Relaxed crystal structures

HgCdTeSe (R3m), relaxed in r2SCANh:
{"group": "R3m", "cell": {"a": 4.489, "c": 21.953}, "sites": [["Hg", "3a", 0, 0, 0], ["Cd", "3a", 0, 0, 0.4896], ["Te", "3a", 0, 0, 0.6193], ["Se", "3a", 0, 0, 0.1219]]}

Cd2ZnTe2Se (I-4m2), relaxed in r2SCAN+rVV10:
{"group": "I-4m2", "cell": {"a": 4.405, "c": 18.736}, "sites": [["Cd", "4e", 0, 0, 0.3295], ["Zn", "2a", 0, 0, 0], ["Te", "4f", 0, 0.5, 0.0783], ["Se", "2d", 0, 0.5, 0.75]]}
